Relaxed structures from a DFT study of Sc in place of Al paired with Sc in place of Al at the 180° domain wall on (10-10) in wurtzite AlN

They can include metastable forms and reference structures, such as a clean host or a free molecule. Learned potentials proposed many of the starting structures, and made any amorphous part.

The defect with the wall at one place (Al214N216Sc2), relaxed in r2SCAN+rVV10:
432
Lattice="14.9181 0 0 0 12.4148 0 -0.0006 1.5534 24.2525" pbc="T T T"
N 2.712 2.242 0.939
Al 4.632 2.242 0.945
N 7.684 2.242 0.939
Al 9.603 2.242 0.945
N 12.656 2.242 0.941
Al 14.576 2.242 0.947
N 2.713 5.346 0.94
Al 4.632 5.346 0.946
N 7.683 5.346 0.939
Al 9.603 5.346 0.945
N 12.655 5.346 0.943
Al 14.575 5.346 0.949
N 2.713 8.45 0.938
Al 4.632 8.45 0.944
N 7.683 8.45 0.938
N 12.656 8.45 0.94
Al 9.603 8.45 0.944
Al 14.575 8.45 0.944
N 2.712 11.553 0.938
Al 4.632 11.553 0.944
N 7.684 11.553 0.938
Al 9.603 11.553 0.944
N 12.656 11.553 0.94
Al 14.576 11.553 0.946
N 0.242 0.69 1.809
Al 2.129 0.69 1.799
N 5.215 0.69 1.81
Al 7.102 0.69 1.8
N 10.187 0.69 1.81
Al 12.074 0.69 1.801
N 0.242 3.794 1.81
Al 2.129 3.794 1.799
N 5.215 3.794 1.811
Al 7.102 3.794 1.8
N 10.187 3.794 1.811
Al 12.073 3.794 1.802
N 0.243 6.9 1.807
Al 2.13 6.898 1.798
N 5.215 6.898 1.81
Al 7.102 6.898 1.8
N 10.186 6.898 1.81
Al 12.072 6.899 1.8
N 0.243 10 1.807
Al 2.13 10.001 1.798
N 5.215 10.001 1.81
Al 7.102 10.002 1.799
N 10.186 10.002 1.81
Al 12.073 10.001 1.8
N 2.722 0.689 3.597
Al 4.617 0.69 3.605
N 7.695 0.69 3.598
Al 9.59 0.69 3.605
N 12.666 0.69 3.6
Al 14.563 0.689 3.603
N 2.722 3.794 3.597
Al 4.617 3.794 3.605
N 7.694 3.794 3.598
Al 9.59 3.794 3.605
N 12.666 3.794 3.6
Al 14.563 3.794 3.603
N 2.723 6.899 3.595
Al 4.618 6.898 3.605
N 7.694 6.898 3.598
Al 9.589 6.899 3.605
N 12.665 6.898 3.597
Al 14.561 6.9 3.598
N 2.723 9.999 3.596
Al 4.618 10 3.605
N 7.694 10.001 3.598
Al 9.589 10.001 3.605
N 12.665 10 3.597
Al 14.562 9.998 3.599
N 0.235 2.241 4.485
Al 2.131 2.242 4.482
N 5.209 2.242 4.491
Al 7.104 2.242 4.483
N 10.181 2.242 4.492
Al 12.077 2.242 4.488
Al 2.132 5.348 4.482
N 5.209 5.346 4.491
Al 7.104 5.347 4.484
N 10.179 5.347 4.492
Al 12.074 5.347 4.484
N 0.236 5.351 4.48
N 0.235 8.448 4.488
Al 2.131 8.448 4.483
N 5.208 8.449 4.493
Al 7.104 8.449 4.486
N 10.179 8.449 4.493
Al 12.075 8.449 4.485
N 0.236 11.547 4.48
Al 2.132 11.551 4.481
N 5.209 11.553 4.491
Al 7.104 11.552 4.484
N 10.179 11.552 4.492
Al 12.075 11.551 4.484
N 2.738 2.241 6.274
Al 4.624 2.242 6.291
N 7.698 2.242 6.278
Al 9.584 2.242 6.287
N 12.672 2.242 6.287
Al 14.563 2.241 6.285
Al 4.621 5.348 6.29
N 7.699 5.349 6.28
Al 9.585 5.349 6.289
N 12.672 5.348 6.277
N 2.736 5.351 6.274
Al 14.56 5.354 6.273
N 2.73 8.446 6.278
Al 4.616 8.448 6.291
N 7.7 8.449 6.281
Al 9.587 8.449 6.292
N 12.673 8.448 6.279
Al 14.561 8.445 6.285
N 2.736 11.548 6.274
N 12.672 11.55 6.279
Al 14.561 11.543 6.274
Al 4.621 11.551 6.29
N 7.699 11.55 6.28
Al 9.585 11.55 6.289
N 0.242 0.675 7.109
Al 2.156 0.687 7.133
Al 7.122 0.689 7.146
N 10.16 0.69 7.149
Al 12.08 0.685 7.144
N 0.243 3.808 7.108
Al 2.157 3.796 7.133
Al 7.123 3.796 7.146
N 10.158 3.794 7.148
Al 12.079 3.799 7.143
Al 2.147 6.896 7.147
Al 12.089 6.898 7.148
N 0.23 9.995 7.139
Al 2.15 9.999 7.141
Al 7.117 9.999 7.149
Al 12.087 9.998 7.147
N 5.202 0.688 7.153
N 5.202 3.796 7.153
N 0.226 6.896 7.151
N 5.197 6.898 7.156
Al 7.116 6.899 7.15
N 10.169 6.898 7.155
N 5.197 9.999 7.155
N 10.167 10 7.153
Al 0.313 0.668 8.974
N 2.241 0.689 9.018
Al 5.308 0.687 9.03
N 7.226 0.689 9.025
Al 10.251 0.683 9.028
N 12.161 0.673 9.022
Al 0.316 3.815 8.971
N 2.241 3.794 9.017
Al 5.308 3.798 9.03
N 7.226 3.797 9.025
Al 10.25 3.803 9.027
N 12.16 3.813 9.019
Al 0.321 6.895 9.029
N 2.242 6.895 9.027
Al 5.294 6.898 9.034
N 7.212 6.899 9.028
Al 10.268 6.9 9.033
N 12.187 6.899 9.026
Al 0.323 9.987 9.012
N 2.244 9.998 9.021
Al 5.295 9.999 9.032
N 7.212 9.999 9.028
Al 10.266 9.998 9.032
N 12.183 9.993 9.023
N 14.593 2.245 9.695
Al 12.734 2.245 9.838
Al 2.853 2.242 9.869
N 4.736 2.243 9.888
Al 7.799 2.243 9.894
N 9.69 2.243 9.903
Al 2.824 5.342 9.891
N 4.714 5.344 9.905
Al 12.76 5.348 9.893
N 14.655 5.34 9.902
Al 7.795 5.351 9.893
N 9.678 5.352 9.902
Al 2.824 8.448 9.89
N 4.711 8.449 9.903
Al 7.794 8.449 9.893
N 9.682 8.449 9.904
Al 12.767 8.448 9.892
N 14.658 8.445 9.898
Al 7.796 11.549 9.889
N 9.676 11.547 9.898
Al 12.76 11.545 9.885
N 14.652 11.536 9.866
Al 2.828 11.552 9.884
N 4.718 11.553 9.902
Sc 0.277 2.271 11.644
N 2.348 2.244 11.687
Al 5.311 2.245 11.695
N 7.213 2.245 11.692
Al 10.296 2.251 11.694
N 12.214 2.26 11.682
N 2.233 5.347 11.693
N 7.211 5.35 11.693
Al 0.335 5.388 11.707
Al 5.318 5.351 11.699
Al 10.273 5.356 11.696
N 12.161 5.365 11.688
Al 0.341 8.449 11.693
Al 5.309 8.45 11.698
N 7.203 8.45 11.692
Al 10.28 8.449 11.698
N 12.173 8.45 11.689
N 2.237 8.451 11.69
Al 0.339 11.499 11.657
N 2.238 11.55 11.686
Al 5.329 11.548 11.695
Al 10.264 11.543 11.692
N 12.148 11.53 11.678
N 7.222 11.553 11.692
N 14.572 12.981 12.507
Al 2.848 3.806 12.598
N 4.743 3.805 12.599
Al 7.795 3.796 12.587
N 9.696 3.797 12.588
Al 12.734 3.835 12.613
Al 2.823 6.9 12.589
N 4.721 6.899 12.591
Al 7.79 6.901 12.591
N 9.686 6.902 12.595
Al 12.762 6.907 12.591
N 14.662 6.925 12.595
Al 2.825 10.001 12.589
N 4.726 10.002 12.592
Al 7.792 9.998 12.589
N 9.683 9.996 12.592
Al 12.759 9.996 12.588
N 14.663 9.98 12.592
Al 2.873 13.095 12.58
N 4.761 13.095 12.585
Al 7.8 13.109 12.591
N 9.713 13.111 12.593
Al 12.714 13.076 12.569
N 14.611 3.933 12.68
N 2.236 3.803 14.389
Al 5.327 3.803 14.39
N 7.222 3.798 14.386
Al 10.26 3.805 14.391
N 12.144 3.816 14.398
Al 0.331 3.867 14.432
Al 0.336 6.905 14.39
N 2.236 6.9 14.383
Al 5.308 6.901 14.386
N 7.203 6.901 14.384
Al 10.277 6.901 14.387
N 12.172 6.901 14.384
Al 0.331 9.96 14.395
N 2.234 10.001 14.384
Al 5.318 9.998 14.386
N 7.213 10.002 14.385
Al 10.27 9.996 14.383
N 12.161 9.989 14.379
Sc 0.276 13.09 14.423
N 2.349 13.106 14.384
Al 5.31 13.105 14.389
N 7.214 13.107 14.386
Al 10.294 13.108 14.394
N 12.216 13.108 14.402
Al 7.797 2.242 15.284
N 9.697 2.242 15.287
Al 2.851 2.258 15.288
N 4.745 2.255 15.287
Al 12.735 2.285 15.309
Al 2.827 5.354 15.288
N 4.724 5.35 15.285
Al 7.792 5.353 15.285
N 9.684 5.355 15.289
Al 12.763 5.36 15.293
N 14.659 5.396 15.322
Al 2.823 8.45 15.284
Al 7.793 8.45 15.284
N 9.688 8.45 15.287
Al 12.765 8.447 15.285
N 14.661 8.428 15.295
N 4.72 8.451 15.283
Al 2.851 11.541 15.291
N 4.743 11.544 15.29
Al 12.737 11.516 15.31
Al 7.798 11.556 15.282
N 9.7 11.555 15.284
N 14.61 2.39 15.369
N 14.609 11.403 15.383
N 2.234 2.249 17.077
Al 5.316 2.247 17.08
N 7.212 2.245 17.078
Al 10.27 2.247 17.087
N 12.162 2.249 17.099
Al 0.331 2.278 17.117
Al 0.333 5.363 17.101
N 2.234 5.351 17.081
Al 5.307 5.35 17.079
N 7.203 5.35 17.077
Al 10.278 5.351 17.08
N 12.175 5.352 17.085
Al 0.331 8.449 17.087
N 2.232 8.452 17.077
Al 5.307 8.451 17.076
N 7.204 8.451 17.075
Al 10.279 8.451 17.078
N 12.177 8.452 17.079
Al 0.333 11.521 17.123
N 2.234 11.552 17.079
Al 5.317 11.553 17.081
N 7.213 11.555 17.077
Al 10.27 11.554 17.086
N 12.16 11.552 17.099
Al 2.824 3.8 17.976
N 4.721 3.797 17.974
Al 7.793 3.8 17.973
N 9.688 3.801 17.976
Al 12.764 3.803 17.985
N 14.662 3.819 18.011
Al 2.821 6.902 17.976
N 4.718 6.902 17.974
Al 7.794 6.901 17.972
N 9.69 6.902 17.975
Al 12.767 6.903 17.98
N 14.663 6.907 17.994
Al 2.824 10 17.977
N 4.721 10.003 17.974
Al 7.793 10.001 17.973
N 9.688 10 17.976
Al 12.765 9.999 17.985
N 14.661 9.982 18.013
Al 2.822 13.108 17.97
N 4.722 13.108 17.97
Al 7.794 13.108 17.974
N 9.687 13.108 17.978
Al 12.761 13.108 17.976
N 14.664 13.108 17.974
Al 0.335 3.805 19.789
N 2.235 3.798 19.769
Al 5.306 3.797 19.767
N 7.204 3.797 19.765
Al 10.277 3.798 19.769
N 12.175 3.8 19.774
Al 0.333 6.903 19.781
N 2.233 6.901 19.769
Al 5.307 6.901 19.766
N 7.205 6.9 19.764
Al 10.278 6.901 19.768
N 12.176 6.901 19.771
Al 0.336 9.995 19.79
N 2.235 10.002 19.77
Al 5.306 10.003 19.767
N 7.204 10.003 19.765
Al 10.277 10.002 19.769
N 12.174 10.001 19.774
Al 0.333 13.108 19.772
N 2.233 13.108 19.763
Al 5.306 13.108 19.765
N 7.203 13.108 19.765
Al 10.279 13.108 19.769
N 12.178 13.108 19.77
Al 2.825 2.244 20.655
N 4.719 2.244 20.659
Al 7.796 2.245 20.654
N 9.691 2.245 20.66
Al 12.769 2.246 20.658
N 14.665 2.245 20.666
Al 2.826 5.35 20.658
N 4.72 5.349 20.66
Al 7.796 5.349 20.654
N 9.69 5.35 20.662
Al 12.769 5.351 20.662
N 14.664 5.354 20.676
N 14.663 8.449 20.678
Al 2.827 8.451 20.659
N 4.72 8.451 20.661
Al 7.796 8.452 20.654
N 9.69 8.451 20.662
Al 12.769 8.451 20.662
Al 2.825 11.556 20.655
N 4.719 11.556 20.659
Al 7.796 11.556 20.653
N 9.691 11.556 20.66
Al 12.769 11.555 20.658
N 14.665 11.556 20.665
N 2.226 2.244 22.448
N 7.198 2.244 22.447
N 7.198 5.348 22.447
N 7.198 8.452 22.447
N 2.226 11.556 22.448
N 7.198 11.556 22.446
Al 0.338 2.244 22.462
Al 5.311 2.244 22.457
Al 10.283 2.245 22.458
N 12.17 2.245 22.451
N 2.227 5.349 22.451
Al 5.311 5.348 22.458
Al 10.282 5.349 22.459
N 12.169 5.349 22.453
Al 0.339 5.35 22.468
Al 0.339 8.45 22.469
N 2.227 8.451 22.451
Al 5.311 8.452 22.458
Al 10.282 8.451 22.459
N 12.169 8.451 22.453
Al 0.338 11.557 22.462
Al 5.311 11.556 22.457
Al 10.282 11.556 22.458
N 12.17 11.556 22.45
Al 2.81 3.796 23.315
N 4.73 3.796 23.319
Al 7.782 3.796 23.314
N 9.701 3.796 23.32
Al 12.754 3.796 23.317
N 14.674 3.796 23.323
Al 2.811 6.9 23.316
N 4.73 6.9 23.32
Al 7.781 6.9 23.314
N 9.7 6.9 23.321
Al 12.754 6.9 23.319
N 14.674 6.9 23.328
Al 2.811 10.004 23.314
N 4.73 10.004 23.319
Al 7.781 10.004 23.313
N 9.7 10.004 23.32
Al 12.754 10.004 23.316
N 14.674 10.005 23.322
Al 2.81 13.107 23.314
N 4.729 13.107 23.319
Al 7.782 13.107 23.313
N 9.701 13.107 23.319
Al 12.754 13.107 23.316
N 14.674 13.107 23.322

The defect with the wall at one place (Al214N216Sc2), relaxed in r2SCAN+rVV10:
432
Lattice="14.9181 0 0 0 12.4148 0 -0.0006 1.5534 24.2525" pbc="T T T"
N 2.713 2.242 0.938
Al 4.632 2.242 0.944
N 7.684 2.242 0.939
Al 9.603 2.242 0.945
N 12.657 2.242 0.941
Al 14.576 2.242 0.945
N 2.713 5.346 0.939
Al 4.633 5.346 0.945
N 7.683 5.346 0.94
Al 9.602 5.346 0.945
N 12.656 5.346 0.943
Al 14.575 5.346 0.947
N 2.714 8.45 0.937
Al 4.633 8.45 0.943
N 7.683 8.45 0.939
Al 9.602 8.45 0.944
N 12.656 8.449 0.939
Al 14.576 8.45 0.942
N 2.713 11.553 0.938
Al 4.632 11.553 0.944
N 7.684 11.553 0.939
Al 9.603 11.553 0.944
N 12.656 11.553 0.94
Al 14.576 11.553 0.944
N 0.243 0.689 1.807
Al 2.131 0.69 1.799
N 5.216 0.69 1.81
Al 7.103 0.69 1.801
N 10.187 0.69 1.811
Al 12.075 0.69 1.801
N 0.243 3.794 1.808
Al 2.131 3.794 1.799
N 5.216 3.794 1.811
Al 7.103 3.794 1.802
N 10.187 3.794 1.812
Al 12.074 3.793 1.802
N 0.244 6.9 1.806
Al 2.131 6.898 1.798
N 5.216 6.898 1.81
Al 7.103 6.898 1.801
N 10.186 6.898 1.811
Al 12.073 6.898 1.8
N 0.243 10 1.806
Al 2.131 10 1.798
N 5.216 10.001 1.81
Al 7.103 10.002 1.801
N 10.186 10.002 1.811
Al 12.073 10.001 1.8
N 2.724 0.689 3.596
Al 4.618 0.689 3.604
N 7.695 0.69 3.599
Al 9.59 0.69 3.604
N 12.668 0.689 3.598
Al 14.563 0.688 3.598
N 2.724 3.794 3.596
Al 4.618 3.794 3.604
N 7.695 3.793 3.599
Al 9.589 3.793 3.605
N 12.667 3.794 3.599
Al 14.563 3.795 3.599
N 2.724 6.898 3.594
Al 4.619 6.898 3.603
N 7.695 6.897 3.599
Al 9.589 6.897 3.604
N 12.666 6.898 3.596
Al 14.561 6.901 3.595
N 2.724 9.998 3.594
Al 4.619 10 3.603
N 7.695 10.001 3.599
Al 9.589 10.001 3.604
N 12.666 9.999 3.596
Al 14.562 9.996 3.595
N 0.238 2.241 4.48
Al 2.136 2.241 4.485
N 5.21 2.242 4.492
Al 7.108 2.242 4.491
N 10.183 2.242 4.493
Al 12.082 2.241 4.489
Al 2.136 5.348 4.484
N 5.211 5.346 4.492
Al 7.108 5.346 4.491
N 10.18 5.346 4.493
Al 12.078 5.347 4.487
N 0.238 5.352 4.476
N 0.236 8.447 4.487
Al 2.136 8.448 4.487
N 5.21 8.449 4.493
Al 7.108 8.449 4.491
N 10.181 8.449 4.493
Al 12.079 8.449 4.489
N 0.238 11.546 4.476
Al 2.136 11.55 4.484
N 5.211 11.552 4.491
Al 7.109 11.553 4.491
N 10.181 11.553 4.493
Al 12.078 11.551 4.487
N 2.725 2.241 6.279
Al 4.624 2.241 6.286
N 7.699 2.242 6.284
Al 9.595 2.242 6.286
N 12.671 2.241 6.284
Al 14.572 2.24 6.271
Al 4.624 5.346 6.285
N 7.697 5.346 6.286
Al 9.594 5.346 6.288
N 12.666 5.349 6.279
N 2.728 5.35 6.275
Al 14.565 5.358 6.262
N 2.724 8.446 6.28
Al 4.622 8.448 6.286
N 7.696 8.448 6.285
Al 9.593 8.448 6.286
N 12.668 8.447 6.282
Al 14.566 8.445 6.279
N 2.728 11.546 6.275
N 12.666 11.547 6.28
Al 14.566 11.537 6.262
Al 4.625 11.551 6.284
N 7.698 11.552 6.285
Al 9.595 11.552 6.287
N 0.24 0.669 7.13
N 0.241 3.813 7.128
Al 2.134 0.684 7.159
N 5.215 0.689 7.176
Al 7.108 0.691 7.173
N 10.183 0.691 7.18
Al 12.078 0.686 7.168
Al 2.135 3.799 7.159
N 5.214 3.794 7.177
Al 7.108 3.793 7.174
N 10.182 3.793 7.181
Al 12.076 3.796 7.166
N 0.236 6.896 7.176
Al 2.133 6.896 7.171
N 5.21 6.897 7.181
Al 7.104 6.897 7.175
N 10.181 6.897 7.181
Al 12.076 6.898 7.174
N 0.237 9.993 7.166
Al 2.134 9.998 7.168
N 5.212 10 7.178
Al 7.105 10 7.173
N 10.181 9.999 7.179
Al 12.075 9.998 7.172
N 2.747 0.678 8.949
Al 14.569 0.661 8.916
Al 14.568 3.817 8.91
Al 4.63 0.686 8.974
N 7.707 0.695 8.968
Al 9.593 0.693 8.978
N 12.678 0.68 8.965
N 2.742 3.806 8.951
Al 4.625 3.798 8.974
N 7.707 3.792 8.97
Al 9.594 3.793 8.98
N 12.678 3.802 8.959
N 2.73 6.894 8.966
Al 4.618 6.895 8.979
N 7.701 6.897 8.969
Al 9.587 6.898 8.978
N 12.674 6.898 8.969
Al 14.563 6.896 8.975
N 2.738 9.995 8.96
Al 4.624 9.999 8.977
N 7.7 9.998 8.967
Al 9.586 9.997 8.975
N 12.673 9.997 8.967
Al 14.563 9.988 8.961
N 0.268 2.242 9.641
Al 2.171 2.24 9.795
N 5.203 2.244 9.838
Al 7.119 2.243 9.838
Al 12.106 2.244 9.822
N 0.224 5.339 9.843
Al 2.148 5.342 9.836
N 5.204 5.346 9.845
Al 7.123 5.345 9.839
N 10.166 5.346 9.841
Al 12.088 5.349 9.839
N 0.232 8.445 9.838
Al 2.154 8.448 9.833
N 5.198 8.447 9.844
Al 7.117 8.448 9.839
N 10.166 8.449 9.844
Al 12.087 8.448 9.84
N 0.241 11.537 9.806
Al 2.159 11.549 9.822
N 5.21 11.55 9.843
Al 12.079 11.545 9.836
Al 7.13 11.554 9.836
N 10.157 11.552 9.836
N 10.192 2.242 9.85
N 2.284 2.244 11.677
Al 5.293 2.246 11.718
N 7.221 2.245 11.716
Sc 0.158 2.27 11.659
Al 10.294 2.252 11.725
N 12.258 2.261 11.716
Al 5.3 5.347 11.724
N 7.221 5.346 11.719
Al 0.323 5.395 11.733
N 2.242 5.353 11.716
Al 10.256 5.358 11.72
N 12.166 5.37 11.716
Al 0.331 8.449 11.717
Al 5.294 8.45 11.722
N 7.212 8.45 11.717
Al 10.261 8.449 11.724
N 12.177 8.45 11.717
N 2.252 8.451 11.713
Al 0.325 11.489 11.682
N 2.246 11.546 11.705
Al 10.241 11.542 11.716
N 12.143 11.524 11.712
Al 5.314 11.552 11.72
N 7.236 11.557 11.716
N 14.557 12.953 12.522
Al 2.822 3.795 12.578
N 4.716 3.799 12.597
Al 7.802 3.794 12.58
N 9.695 3.795 12.592
Al 12.734 3.854 12.628
Al 2.829 6.901 12.583
N 4.716 6.898 12.594
Al 7.791 6.901 12.587
N 9.675 6.902 12.598
Al 12.766 6.91 12.588
N 14.654 6.931 12.599
Al 2.831 10.003 12.582
N 4.721 10.004 12.595
Al 7.792 9.998 12.585
N 9.672 9.996 12.596
Al 12.761 9.993 12.586
N 14.653 9.973 12.596
Al 2.849 13.105 12.557
N 4.736 13.102 12.581
Al 7.805 13.113 12.585
N 9.709 13.115 12.598
Al 12.713 13.059 12.582
N 14.599 3.958 12.697
N 2.232 3.802 14.385
Al 5.32 3.802 14.388
N 7.216 3.799 14.382
Al 10.257 3.805 14.402
N 12.138 3.818 14.408
Al 0.332 3.871 14.44
Al 0.336 6.906 14.396
N 2.235 6.901 14.382
Al 5.308 6.901 14.39
N 7.2 6.902 14.385
Al 10.276 6.901 14.392
N 12.17 6.902 14.386
Al 0.332 9.96 14.399
N 2.233 10.002 14.382
Al 5.318 9.999 14.391
N 7.21 10.002 14.385
Al 10.269 9.997 14.389
N 12.159 9.99 14.382
Sc 0.28 13.089 14.428
N 2.348 13.108 14.378
Al 5.301 13.107 14.387
N 7.207 13.107 14.382
Al 10.29 13.108 14.404
N 12.207 13.107 14.411
Al 7.788 2.242 15.281
N 9.69 2.242 15.289
Al 2.846 2.259 15.284
N 4.741 2.256 15.286
Al 12.732 2.284 15.313
N 4.721 5.35 15.283
Al 2.823 5.353 15.283
Al 7.785 5.353 15.283
N 9.679 5.356 15.29
Al 12.76 5.363 15.298
N 14.657 5.4 15.328
Al 7.789 8.45 15.283
N 9.685 8.45 15.287
Al 12.762 8.447 15.286
N 14.659 8.43 15.297
Al 2.819 8.451 15.281
N 4.718 8.451 15.282
Al 2.848 11.543 15.285
N 4.74 11.545 15.288
Al 12.735 11.515 15.313
Al 7.79 11.557 15.28
N 9.694 11.555 15.284
N 14.606 2.39 15.368
N 14.607 11.403 15.384
N 2.231 2.249 17.075
Al 5.313 2.247 17.079
N 7.208 2.246 17.078
Al 10.267 2.247 17.089
N 12.158 2.25 17.102
Al 0.329 2.278 17.117
Al 5.304 5.35 17.078
N 7.2 5.35 17.077
Al 0.332 5.364 17.104
N 2.233 5.351 17.079
Al 10.274 5.352 17.082
N 12.171 5.353 17.088
Al 0.329 8.449 17.089
N 2.23 8.453 17.076
Al 5.305 8.452 17.077
N 7.201 8.452 17.075
Al 10.276 8.452 17.079
N 12.175 8.453 17.081
Al 0.331 11.521 17.124
N 2.232 11.553 17.076
Al 5.314 11.554 17.08
N 7.21 11.555 17.077
Al 10.266 11.554 17.088
N 12.157 11.551 17.101
Al 2.821 3.8 17.975
N 4.718 3.797 17.973
Al 7.789 3.8 17.973
N 9.684 3.801 17.977
Al 12.762 3.804 17.986
N 14.66 3.819 18.011
Al 2.819 6.902 17.974
N 4.716 6.902 17.973
Al 7.79 6.901 17.972
N 9.687 6.902 17.976
Al 12.764 6.904 17.982
N 14.661 6.908 17.996
Al 2.822 10.001 17.975
N 4.719 10.003 17.973
Al 7.79 10.001 17.972
N 9.685 10 17.977
Al 12.762 9.999 17.986
N 14.659 9.983 18.014
Al 2.82 13.109 17.968
N 4.719 13.108 17.969
Al 7.79 13.108 17.974
N 9.683 13.108 17.978
Al 12.758 13.108 17.978
N 14.662 13.109 17.974
Al 0.334 3.805 19.789
N 2.233 3.798 19.768
Al 5.304 3.797 19.767
N 7.202 3.797 19.765
Al 10.275 3.799 19.77
N 12.172 3.8 19.776
Al 0.332 6.904 19.782
N 2.232 6.901 19.768
Al 5.305 6.901 19.766
N 7.202 6.9 19.764
Al 10.275 6.901 19.769
N 12.174 6.902 19.772
Al 0.334 9.996 19.79
N 2.234 10.003 19.769
Al 5.305 10.003 19.767
N 7.202 10.004 19.765
Al 10.275 10.003 19.77
N 12.172 10.002 19.775
Al 0.331 13.109 19.771
N 2.231 13.108 19.762
Al 5.304 13.108 19.765
N 7.201 13.108 19.765
Al 10.277 13.108 19.769
N 12.176 13.108 19.771
Al 2.823 2.244 20.654
N 4.718 2.244 20.659
Al 7.794 2.245 20.654
N 9.689 2.245 20.661
Al 12.767 2.246 20.659
N 14.663 2.245 20.666
Al 2.825 5.35 20.657
N 4.719 5.349 20.66
Al 7.794 5.349 20.654
N 9.688 5.35 20.662
Al 12.767 5.351 20.662
N 14.662 5.354 20.676
N 14.662 8.449 20.679
Al 2.825 8.451 20.657
N 4.719 8.452 20.66
Al 7.794 8.452 20.654
N 9.688 8.452 20.663
Al 12.767 8.451 20.663
Al 2.824 11.557 20.654
N 4.718 11.556 20.658
Al 7.794 11.556 20.654
N 9.689 11.556 20.661
Al 12.768 11.555 20.658
N 14.664 11.557 20.665
N 2.225 2.244 22.448
N 7.197 2.244 22.447
N 7.197 5.348 22.448
N 7.197 8.452 22.448
N 2.225 11.556 22.447
N 7.197 11.556 22.447
Al 0.338 2.244 22.462
Al 5.31 2.244 22.456
Al 10.281 2.245 22.458
N 12.169 2.245 22.451
N 2.226 5.348 22.45
Al 5.311 5.348 22.458
Al 10.281 5.349 22.459
N 12.168 5.349 22.454
Al 0.338 5.35 22.467
Al 0.339 8.45 22.468
N 2.226 8.451 22.45
Al 5.311 8.452 22.458
Al 10.28 8.452 22.46
N 12.167 8.451 22.454
Al 0.338 11.557 22.461
Al 5.31 11.556 22.456
Al 10.281 11.556 22.458
N 12.169 11.556 22.45
Al 2.81 3.796 23.314
N 4.729 3.796 23.319
Al 7.781 3.796 23.314
N 9.7 3.796 23.32
Al 12.753 3.796 23.317
N 14.673 3.796 23.322
Al 2.811 6.9 23.316
N 4.73 6.9 23.32
Al 7.78 6.9 23.315
N 9.699 6.9 23.321
Al 12.753 6.9 23.319
N 14.673 6.9 23.327
Al 2.811 10.004 23.313
N 4.73 10.004 23.318
Al 7.78 10.004 23.314
N 9.7 10.004 23.32
Al 12.752 10.004 23.315
N 14.673 10.005 23.32
Al 2.81 13.107 23.314
N 4.729 13.107 23.319
Al 7.781 13.107 23.314
N 9.7 13.107 23.32
Al 12.753 13.107 23.316
N 14.673 13.107 23.321
